Relaxed structures: amorphous Ge26Se60Te14

A learned potential made each cell by melting and quenching, and DFT then relaxed it at 0 K.

A cell of the glass, with its volume free (Ge26Se60Te14), relaxed in r2SCAN+rVV10:
100
Lattice="14.6119 0 0 0 14.6119 0 0 0 14.6119" pbc="T T T"
Ge 11.727 3.737 0.149
Se 4.317 5.805 0.117
Ge 9.738 0.735 0.278
Ge 13.364 9.571 0.435
Se 0.353 7.823 0.684
Se 10.08 5.2 1.044
Se 11.519 14.003 1.139
Se 7.63 7.746 1.195
Se 5.772 11.111 1.155
Ge 3.723 9.91 1.335
Te 4.725 0.513 1.371
Se 2.436 1.574 1.523
Ge 11.48 7.01 1.66
Se 2.059 11.533 1.848
Se 9.289 11.336 1.887
Se 12.971 2.844 1.979
Se 9.127 1.901 2.263
Ge 7.463 9.871 2.26
Se 13.764 6.689 2.357
Ge 4.743 6.294 2.45
Se 13.089 10.762 2.516
Ge 11.375 1.223 2.641
Se 7.046 6.398 3.017
Se 3.49 8.241 3.049
Ge 10.897 10.193 3.237
Se 10.503 7.892 3.663
Ge 1.883 1.028 3.767
Se 4.413 4.372 3.88
Ge 2.107 11.854 4.165
Te 0.275 13.68 4.293
Se 0.644 2.93 4.517
Se 7.883 13.639 4.505
Se 7.188 9.578 4.594
Se 3.991 1.083 4.848
Se 11.778 0.583 4.859
Se 11.268 4.592 4.913
Se 4.422 11.966 4.863
Ge 2.466 4.257 5.259
Se 1.32 9.925 5.33
Se 10.766 11.212 5.401
Ge 8.391 11.467 5.389
Te 1.054 6.366 5.713
Ge 10.83 2.473 5.958
Se 8.437 2.515 6.156
Ge 4.139 13.822 6.287
Ge 7.929 0.209 6.566
Te 4.047 9.184 7.038
Te 14.092 10.573 6.971
Se 6.118 5.871 7.125
Te 10.662 5.654 7.17
Se 3.084 3.289 7.335
Se 7.371 11.25 7.543
Se 2.098 13.87 7.538
Se 5.827 0.086 7.742
Se 9.808 14.023 7.808
Se 12.239 2.212 7.881
Te 2.289 7.25 8.038
Se 9.901 8.5 7.964
Se 12.949 6.451 8.058
Ge 4.136 5.19 8.167
Te 5.996 8.003 8.622
Ge 0.856 12.067 8.634
Te 9.425 10.89 9.012
Ge 11.785 8.025 9.432
Se 13.874 13.678 9.445
Se 10.947 2.621 9.766
Ge 9.675 0.579 9.883
Se 12.414 10.339 9.861
Se 0.426 2.639 10.343
Se 4.625 4.795 10.446
Se 1.714 10.8 10.455
Se 3.085 14.369 10.502
Se 7.493 1.12 10.577
Te 9.046 5.458 10.631
Ge 0.781 0.321 10.792
Te 5.596 10.517 10.753
Se 6.737 13.441 10.827
Ge 8.106 9.531 11.066
Se 11.191 6.634 11.31
Se 14.26 7.541 11.274
Ge 14.27 9.811 11.349
Se 2.662 5.632 11.408
Se 10.559 13.622 11.458
Ge 1.71 3.539 12.14
Te 7.563 6.976 12.424
Ge 8.466 12.962 12.411
Te 4.781 8.513 12.569
Ge 2.946 0.256 12.809
Se 8.842 10.74 13.038
Se 3.636 2.505 13.08
Se 0.6 14.604 13.132
Se 10.579 2.263 13.279
Se 13.224 5.041 13.449
Se 13.981 11.122 13.366
Se 2.771 9.53 13.799
Te 6.467 4.747 13.921
Se 4.262 13.442 14.122
Se 0.639 4.128 14.187
Se 7.773 14.243 14.3
Se 11.328 8.535 14.49

A cell of the glass, with its volume free (Ge26Se60Te14), relaxed in r2SCAN+rVV10:
100
Lattice="14.8019 0 0 0 14.8019 0 0 0 14.8019" pbc="T T T"
Se 12.346 14.137 0.232
Se 13.682 10.417 0.501
Se 8.879 0.324 0.642
Se 10.228 9.456 0.587
Ge 8.18 12.74 0.753
Se 3.047 4.113 1.134
Se 1.39 13.167 1.153
Ge 3.064 6.507 1.268
Se 8.467 6.063 1.379
Se 3.842 10.492 1.425
Se 5.696 13.66 1.393
Ge 5.698 9.019 1.509
Se 14.705 2.124 1.665
Se 6.573 2.667 1.815
Ge 13.091 0.413 2.199
Se 1.02 7.236 2.257
Te 10.724 5.797 2.493
Se 5.01 7.006 2.544
Se 7.474 9.86 2.851
Ge 4.726 12.101 2.947
Ge 9.598 14.778 2.87
Ge 6.094 0.652 2.973
Se 10.326 12.492 3.1
Te 4.713 3.807 3.164
Se 11.302 1.568 3.29
Te 3.642 1.026 3.808
Se 14.1 13.726 3.752
Se 1.217 3.749 4.314
Ge 0.912 6.137 4.327
Se 6.184 11.005 4.439
Se 3.241 13.214 4.373
Se 7.849 0.204 4.517
Se 1.616 10.14 4.5
Ge 12.107 12.723 4.648
Se 9.925 6.698 4.795
Te 7.64 5.629 4.892
Se 13.492 6.557 4.979
Se 12.523 10.4 5.022
Se 2.73 6.545 5.778
Ge 14.658 10.609 6.016
Se 13.833 1.532 6.345
Ge 2.306 8.792 6.327
Ge 0.337 3.518 6.514
Se 7.912 3.638 6.454
Se 11.24 13.775 6.614
Te 5.166 1.227 6.928
Se 0.189 12.739 6.959
Te 13.67 5.493 7.347
Se 4.332 9.563 7.281
Te 3.494 13.942 7.585
Se 0.353 8.987 7.677
Se 5.122 5.368 8.114
Te 8.663 7.288 8.112
Ge 12.922 12.958 8.093
Se 1.897 3.188 8.287
Ge 7.447 4.986 8.405
Se 7.158 0.876 8.486
Ge 13.192 1.669 8.61
Te 10.726 2.411 8.869
Se 12.321 10.882 9.086
Se 10.859 6.8 9.248
Ge 3.65 9.184 9.532
Se 2.306 7.222 9.774
Se 13.468 14.449 9.826
Te 14.677 3.495 9.858
Se 6.099 12.301 9.918
Se 9.497 13.543 10
Se 2.948 14.647 10.005
Ge 4.493 6.331 10.186
Se 2.375 10.983 10.338
Ge 6.604 2.105 10.43
Se 8 4.051 10.52
Ge 10.64 11.565 10.622
Se 4.309 2.75 10.744
Se 5.571 8.401 10.7
Se 9.022 9.85 10.813
Ge 3.975 12.674 10.878
Se 10.974 1.921 11.325
Ge 10.434 8.013 11.26
Ge 7.569 13.415 11.474
Se 11.805 4.132 11.73
Se 4.559 4.729 11.973
Se 12.572 8.518 12.157
Se 7.108 0.768 12.346
Se 0.254 12.94 12.532
Se 9.246 6.544 12.671
Se 11.476 12.177 12.756
Se 4.235 12.687 13.23
Se 7.678 11.965 13.31
Te 1.332 4.886 13.467
Se 2.509 1.213 13.59
Te 2.586 7.42 13.69
Ge 2.156 13.675 13.747
Ge 11.887 10.087 13.791
Te 0.056 1.893 13.919
Se 6.509 8.641 14.125
Te 12.196 3.901 14.281
Se 13.893 5.682 14.644
Ge 8.711 7.821 14.575
Ge 14.217 12.658 14.735

A cell of the glass, with its volume free (Ge26Se60Te14), relaxed in r2SCAN+rVV10:
100
Lattice="14.4847 0 0 0 14.4847 0 0 0 14.4847" pbc="T T T"
Se 7.483 1.897 0.335
Ge 3.139 2.094 0.322
Se 4.104 14.41 0.277
Se 8.115 5.426 0.508
Te 12.162 5.584 0.546
Se 13.155 13.359 0.84
Ge 14.225 7.297 1.113
Ge 10.811 13.143 1.102
Te 13.253 3.066 1.191
Se 1.327 5.529 1.211
Se 7.024 12.608 1.301
Se 10.337 10.836 1.429
Ge 6.117 0.33 1.498
Se 7.104 9.101 1.482
Ge 9.533 1.956 1.569
Se 3.074 8.788 2.202
Ge 7.84 6.997 2.277
Se 2.182 2.617 2.359
Se 4.866 5.144 2.42
Se 1.373 11.82 2.629
Ge 2.912 6.476 2.78
Se 10.063 0.052 2.885
Ge 10.948 5.365 2.939
Se 13.664 8.444 3.118
Ge 13.77 12.913 3.106
Se 9.264 3.699 3.197
Se 9.986 7.509 3.233
Ge 3.203 0.348 3.404
Ge 1.224 9.602 3.468
Se 5.628 1.126 3.62
Se 14.163 0.635 3.794
Se 6.375 6.07 3.941
Te 4.278 11.963 4.078
Se 12.125 11.748 4.366
Se 12.627 4.925 4.556
Se 2.197 6.362 4.972
Te 2.72 3.735 5.2
Se 6.448 12.641 5.286
Se 8.91 9.646 5.643
Se 1.406 9.559 5.843
Se 2.991 0.892 5.903
Ge 0.632 0.573 5.983
Se 9.255 13.639 6.04
Se 9.029 5.873 6.234
Ge 3.484 10.68 6.18
Ge 11.407 6.057 6.267
Se 12.27 8.278 6.296
Se 5.216 9.07 6.521
Ge 12.448 12.884 6.483
Te 11.341 0.765 6.611
Ge 6.955 10.678 6.557
Se 0.286 12.928 6.961
Se 13.889 2.229 7.099
Se 8.573 3.786 7.246
Ge 10.54 9.486 7.363
Te 5.837 4.351 7.581
Te 2.83 4.726 7.799
Se 3.406 12.198 8.033
Se 11.615 11.43 8.224
Ge 8.442 13.394 8.211
Se 12.332 5.081 8.25
Se 6.906 0.723 8.586
Se 7.482 11.283 8.787
Te 1.894 2.379 9.032
Se 2.346 8.435 8.972
Se 9.754 8.304 9.306
Ge 2.517 10.713 9.677
Ge 11.476 6.727 9.779
Se 13.981 0.409 9.899
Te 10.368 3.075 9.965
Se 6.168 7.733 9.987
Se 9.88 13.839 10.077
Te 6.222 5.18 10.183
Se 4.095 1.926 10.355
Se 0.34 11.214 10.523
Se 13.48 7.643 10.626
Ge 7.904 0.508 10.714
Ge 3.957 8.239 10.73
Se 2.026 5.217 11.111
Te 12.921 2.341 11.216
Se 10.459 5.248 11.399
Se 4.072 10.49 11.481
Se 8.513 2.564 11.734
Te 0.793 13.458 11.658
Ge 3.146 3.288 12.005
Se 6.328 13.92 12.105
Se 11.918 11.079 12.213
Se 3.017 6.905 12.459
Ge 12.722 8.869 12.518
Se 8.015 10.615 12.639
Te 7.33 6.816 12.953
Se 1.426 2.064 13.139
Se 10.712 7.946 13.447
Se 10.008 13.782 13.453
Ge 10.151 10.292 13.593
Ge 7.824 12.791 13.561
Se 4.591 3.736 13.819
Se 0.144 8.945 13.925
Te 5.371 8.119 14.334
Se 11.195 2.308 14.366

A cell of the glass, with its volume free (Ge26Se60Te14), relaxed in r2SCAN+rVV10:
100
Lattice="14.6962 0 0 0 14.6962 0 0 0 14.6962" pbc="T T T"
Te 10.318 2.847 0.034
Te 8.04 4.337 0.236
Se 4.07 8.885 0.154
Se 0.543 3.748 0.432
Te 12.384 6.922 0.625
Ge 2.409 10.506 0.648
Se 11.45 13.674 0.565
Ge 0.189 7.665 0.68
Te 7.668 0.742 0.885
Se 8.937 6.613 0.928
Se 4.357 4.096 1.211
Se 0.169 9.968 1.314
Te 0.113 14.308 1.428
Te 2.757 0.153 1.725
Ge 2.12 4.634 1.946
Ge 5.069 9.62 2.19
Se 1.628 6.896 2.425
Se 6.903 11.116 2.427
Se 5.961 14.234 2.372
Se 10.716 2.589 2.551
Se 8.902 9.78 2.557
Se 3.425 11.32 2.659
Ge 9.406 0.607 2.825
Se 10.842 13.383 2.828
Se 11.767 8.762 2.885
Se 5.688 7.6 3.258
Ge 2.968 1.762 3.826
Se 12.519 5.215 3.77
Se 5.103 2.88 4.116
Se 1.591 3.671 4.061
Ge 7.772 8.402 4.141
Ge 6.156 0.794 4.359
Ge 11.214 7.119 4.395
Se 8.942 6.348 4.504
Se 14.589 12.135 4.453
Te 12.798 1.516 4.835
Se 8.444 0.795 5.023
Se 2.654 7.631 5.52
Te 7.735 12.047 5.581
Se 2.718 0.443 5.808
Ge 12.686 3.941 5.751
Se 4.859 14.068 5.774
Se 3.409 11.172 5.934
Se 11.473 11.941 5.883
Se 7.183 9.606 6.122
Ge 1.084 10.803 6.074
Se 0.574 8.459 6.167
Ge 13.564 12.936 6.448
Se 11.753 7.997 6.561
Se 13.866 0.537 6.988
Se 14.556 4.746 6.987
Se 5.802 6.605 7.048
Se 10.521 4.119 7.052
Se 3.795 3.152 7.407
Ge 3.833 7.882 7.562
Te 9.592 12.092 7.628
Ge 11.193 6.254 8.064
Se 0.195 11.81 8.074
Te 3.924 10.377 8.302
Se 10.627 0.464 8.479
Ge 4.667 5.098 8.49
Se 6.731 0.748 8.625
Ge 13.308 5.379 8.913
Ge 10.997 2.721 9.181
Se 2.998 6.553 9.347
Te 12.068 10.157 9.296
Se 3.242 2.063 9.421
Se 9.419 6.723 9.504
Ge 8.72 0.736 9.91
Se 7.904 10.117 10.026
Ge 5.503 2.15 10.133
Se 6.269 4.372 10.063
Se 14.202 7.2 10.077
Se 13.054 3.343 10.15
Ge 9.965 8.939 10.362
Se 4.58 13.174 10.515
Se 9.302 2.873 10.837
Te 12.342 12.321 10.922
Se 1.249 4.294 11.299
Se 4.398 9.473 11.472
Se 8.58 13.703 11.523
Ge 6.722 9.176 11.854
Ge 6.264 14.005 11.987
Ge 14.571 6.052 12.145
Se 7.156 6.839 12.122
Se 5.807 1.603 12.433
Ge 4.17 11.712 12.357
Se 10.771 8.493 12.577
Se 2.164 1.005 12.862
Se 13.183 11.26 13.099
Se 12.663 5.26 13.204
Se 1.212 7.644 13.243
Ge 2.034 3.37 13.33
Te 14.469 0.549 13.435
Se 2.048 11.888 13.402
Ge 8.709 7.838 13.614
Se 3.97 4.704 13.659
Se 5.802 12.608 13.851
Se 7.549 9.881 13.965
Te 10.95 11.305 14.282

A cell of the glass, with its volume free (Ge26Se60Te14), relaxed in r2SCAN+rVV10:
100
Lattice="14.5727 0 0 0 14.5727 0 0 0 14.5727" pbc="T T T"
Se 2.654 12.733 0.071
Se 11.61 14.505 0.111
Ge 0.51 13.696 0.316
Se 3.434 9.326 0.384
Ge 11.849 6.236 0.588
Ge 1.344 8.152 0.643
Se 5.623 0.252 0.744
Se 6.04 6.866 0.693
Se 9.957 7.634 0.802
Se 10.899 11.026 0.885
Se 14.015 9.278 1.304
Ge 6.659 4.75 1.534
Se 9.078 1.454 1.595
Ge 10.632 13.174 1.811
Ge 4.192 7.696 1.915
Se 2.216 6.39 2.036
Se 5.541 11.779 2.125
Se 8.426 13.855 2.249
Ge 3.233 12.3 2.347
Se 12.152 2.489 2.69
Se 4.832 3.717 2.708
Se 12.9 6.016 2.681
Te 0.092 2.896 3.106
Se 8.451 4.863 3.107
Te 0.299 14.119 3.136
Se 8.285 9.959 3.395
Se 2.806 14.42 3.429
Ge 8.256 2.545 3.543
Te 12.566 8.388 3.523
Se 2.217 10.634 3.726
Se 5.958 1.955 3.868
Se 11.81 13.316 3.88
Ge 6.018 10.336 3.969
Se 0.097 11.635 4.089
Se 4.712 8.346 4.181
Ge 11.565 1.06 4.509
Se 10.481 7.107 4.935
Se 1.692 6.232 5.339
Se 9.432 1.67 5.437
Ge 9.295 9.042 5.406
Ge 14.318 3.054 5.707
Te 7.278 13.265 5.847
Se 10.924 10.745 5.908
Se 5.514 11.375 6.035
Se 12.67 4.747 6.123
Se 13.189 0.981 6.241
Te 1.637 8.566 6.373
Se 1.922 2.766 6.656
Se 5.042 5.414 6.958
Ge 2.663 5.026 7.094
Se 7.783 8.806 7.24
Se 13.78 8.295 7.262
Se 5.218 1.992 7.373
Te 0.027 11.423 7.406
Te 8.612 4.682 7.731
Se 1.215 13.698 7.724
Ge 6.291 14.507 7.918
Te 13.396 6.022 8.233
Te 11.073 10.457 8.457
Ge 6.956 2.897 8.718
Te 9.708 8.089 8.741
Te 10.809 3.371 8.799
Se 4.536 13.352 9.01
Se 8.035 0.828 9.255
Ge 4.819 5.697 9.325
Se 2.409 5.617 9.383
Se 7.887 11.556 9.633
Te 4.074 9.575 9.718
Se 0.28 11.056 9.996
Ge 0.456 13.412 9.979
Te 14.112 2.194 10.058
Ge 5.593 11.619 10.24
Se 12.95 14.536 10.341
Se 5.973 4.042 10.581
Te 5.816 7.653 10.64
Se 10.076 2.728 11.167
Se 11.076 11.991 11.478
Se 2.145 14.182 11.463
Se 13.049 5.255 11.606
Se 9.156 6.263 11.84
Ge 8.747 11.691 11.849
Se 5.283 1.158 11.868
Ge 1.117 1.664 12.08
Se 2.509 3.589 12.264
Ge 10.86 4.656 12.282
Se 12.015 8.937 12.286
Se 5.13 11.79 12.59
Se 0.919 7.405 12.991
Se 8.066 9.719 13.036
Se 8.416 13.735 12.963
Ge 9.899 8.178 13.065
Ge 13.169 7.048 13.198
Ge 6.068 13.902 13.163
Se 14.176 11.976 13.515
Ge 11.866 12.345 13.719
Ge 5.306 2.211 13.992
Se 7.203 3.655 14.063
Se 0.078 1.386 14.206
Se 3.3 3.411 14.47
Se 11.089 4.053 14.561

A cell of the glass, with its volume free (Ge26Se60Te14), relaxed in r2SCAN+rVV10:
100
Lattice="14.6411 0 0 0 14.6411 0 0 0 14.6411" pbc="T T T"
Ge 7.522 6.466 0.064
Se 11.46 3.998 0.295
Se 7.638 12.765 0.396
Se 0.36 13.051 0.385
Ge 10.31 1.919 0.466
Se 5.606 7.725 0.744
Ge 13.618 0.285 0.821
Se 10.926 10.837 0.845
Ge 7.632 0.468 0.863
Se 5.362 0.838 1.263
Ge 10.021 8.744 1.325
Te 14.253 10.698 1.252
Se 2.011 9.825 1.353
Se 8.064 5.236 2.031
Ge 10.434 5.194 2.105
Ge 0.429 2.755 2.176
Se 11.647 7.256 2.256
Se 14.515 5.054 2.441
Se 9.265 1.145 2.482
Se 8.26 9.226 2.856
Se 13.31 1.323 2.953
Ge 9.919 11.688 3.069
Se 2.476 2.796 3.385
Se 2.256 12.861 3.357
Se 3.573 6.614 3.471
Ge 2.59 10.527 3.538
Se 4.837 9.802 3.834
Te 12.63 12.694 3.813
Ge 1.83 5.042 3.852
Te 6.275 13.421 4
Se 10.802 3.865 4.083
Se 11.488 10.618 4.671
Te 9.212 7.717 4.887
Se 1.1 9.322 4.969
Se 4.851 0.573 5.076
Te 12.456 5.203 5.42
Ge 2.647 7.579 5.443
Ge 2.95 13.81 5.41
Ge 5.421 11.462 5.465
Se 7 6.787 5.621
Te 11.748 0.041 5.685
Se 1.172 0.596 6.05
Se 1.32 5.67 6.093
Se 7.837 2.694 6.211
Se 7.159 10.536 6.758
Se 14.259 11.967 6.849
Se 3.618 12.073 6.881
Se 10.507 5.946 6.996
Se 10.345 13.016 7.024
Ge 6.194 8.394 7.182
Se 13.307 8.559 7.195
Se 3.82 8.281 7.388
Se 9.728 2.383 7.56
Se 4.138 2.286 7.894
Ge 0.377 13.943 7.883
Ge 6.46 1.923 8.002
Se 7.02 14.258 8.177
Ge 9.338 0.124 8.303
Ge 11.531 7.601 8.425
Se 9.867 9.337 8.435
Ge 13.865 10.441 8.606
Se 13.253 0.647 8.739
Se 1.172 3.085 8.813
Se 2.127 13.834 9.444
Se 6.355 7.868 9.502
Se 0.353 6.634 9.563
Se 1.379 10.146 9.57
Se 6.952 3.042 10.064
Ge 4.592 3.208 10.056
Se 12.341 4.041 10.143
Se 3.972 5.482 10.176
Ge 8.54 8.442 10.207
Se 5.285 11.549 10.173
Ge 1.712 4.835 10.309
Ge 1.467 1.278 10.373
Te 12.027 10.714 10.43
Ge 11.546 6.246 10.526
Te 7.74 12.102 10.641
Te 10.351 0.215 10.725
Se 9.175 6.178 10.698
Se 13.889 0.836 11.058
Te 10.334 2.86 11.38
Ge 0.897 10.498 11.849
Ge 0.04 6.836 11.913
Te 3.368 1.902 12
Se 8.378 10.028 12.007
Se 13.601 11.803 12.136
Se 12.435 7.166 12.531
Te 4.667 10.657 12.493
Se 0.995 4.754 12.596
Se 2.527 11.995 12.748
Se 6.947 5.098 12.857
Se 1.312 8.472 13.041
Se 8.397 1.849 13.716
Se 9.373 7.688 13.928
Se 11.627 0.106 14.238
Se 5.229 4.166 14.205
Te 3.789 6.251 14.225
Te 5.152 13.195 14.474
Se 0.538 1.891 14.605
